Relaxed structures: P-3m1 HfSe2(0001) on F-43m BN(110)

4 cells of HfSe2(0001) on 5 of BN(110), with [11-20] along [001]; the film is strained by −1.9% and −3.8% in the plane and +2.4% along its normal. The learned potential PET-MAD placed the film on the substrate, for up to three pairs of terminations. DFT then relaxed up to 6 Å on each side of the interface, with the rest of the substrate held and the rest of the film rigid, and the same atoms of each slab alone.

The strained slab of P-3m1 HfSe2(0001) alone (16 Hf and 32 Se atoms), relaxed in r2SCAN+rVV10:
48
Lattice="0 3.6106 0 -12.7653 0 0 0 0 35.84" pbc="T T F"
Se -10.246 0.356 6.805
Se -3.864 0.356 6.805
Se -7.055 2.161 6.805
Se -0.672 2.161 6.805
Hf -12.363 0.355 8.409
Hf -5.98 0.355 8.409
Hf -9.171 2.161 8.409
Hf -2.789 2.161 8.409
Se -8.097 0.356 10.012
Se -1.715 0.356 10.012
Se -11.289 2.161 10.012
Se -4.906 2.161 10.012
Se -10.222 0.351 13.152
Se -3.84 0.351 13.152
Se -7.031 2.156 13.152
Se -0.648 2.156 13.152
Hf -12.336 0.352 14.753
Hf -5.953 0.352 14.753
Hf -9.145 2.158 14.753
Hf -2.762 2.158 14.753
Se -8.073 0.353 16.355
Se -1.69 0.353 16.355
Se -11.264 2.159 16.355
Se -4.882 2.159 16.355
Se -10.222 0.351 19.489
Se -3.84 0.351 19.489
Se -7.031 2.156 19.489
Se -0.648 2.156 19.489
Hf -12.336 0.352 21.09
Hf -5.953 0.352 21.09
Hf -9.145 2.158 21.09
Hf -2.762 2.158 21.09
Se -8.073 0.353 22.691
Se -1.69 0.353 22.691
Se -11.264 2.159 22.691
Se -4.882 2.159 22.691
Se -10.203 0.356 25.859
Se -3.82 0.356 25.859
Se -7.011 2.161 25.859
Se -0.629 2.161 25.859
Hf -12.317 0.349 27.457
Hf -5.934 0.349 27.457
Hf -9.126 2.155 27.457
Hf -2.743 2.155 27.457
Se -8.05 0.356 29.055
Se -1.668 0.356 29.055
Se -11.242 2.162 29.055
Se -4.859 2.162 29.055
